Relaxed surfaces of Ba3Ta4O12 (I4/mmm)

Miller indices refer to the conventional cell with roughly a = 5.7 Å, c = 16.2 Å. A slab's termination, or an adsorbate's site, needn't be the most stable one. Unless it was free, the lattice is the bulk crystal's, which may come from another functional.

A (001) slab with BaO2 beyond the crystal's formula (Ba7O26Ta8), relaxed in r2SCAN:
41
Lattice="5.7151 0 0 0 5.7151 0 0 0 31.9871" pbc="T T F"
Ba 0 0 7.762
O 2.858 0 7.926
O 0 2.858 7.926
Ta 2.858 0 9.743
Ta 0 2.858 9.743
O 1.393 1.393 9.941
O 4.322 1.393 9.941
O 1.393 4.322 9.941
O 4.322 4.322 9.941
Ba 2.858 2.858 11.863
Ba 0 0 11.966
O 2.858 0 11.987
O 0 2.858 11.987
Ta 2.858 0 14.005
O 1.453 1.453 13.951
O 4.262 1.453 13.951
Ta 0 2.858 14.005
O 1.453 4.262 13.951
O 4.262 4.262 13.951
O 2.858 0 15.994
O 0 2.858 15.994
Ba 2.858 2.858 15.994
Ta 2.858 0 17.982
O 1.453 1.453 18.036
O 4.262 1.453 18.036
Ta 0 2.858 17.982
O 1.453 4.262 18.036
O 4.262 4.262 18.036
Ba 0 0 20.021
O 2.858 0 20
O 0 2.858 20
Ba 2.858 2.858 20.124
O 1.393 1.393 22.046
O 4.322 1.393 22.046
O 1.393 4.322 22.046
O 4.322 4.322 22.046
Ta 2.858 0 22.244
Ta 0 2.858 22.244
O 2.858 0 24.061
O 0 2.858 24.061
Ba 0 0 24.225
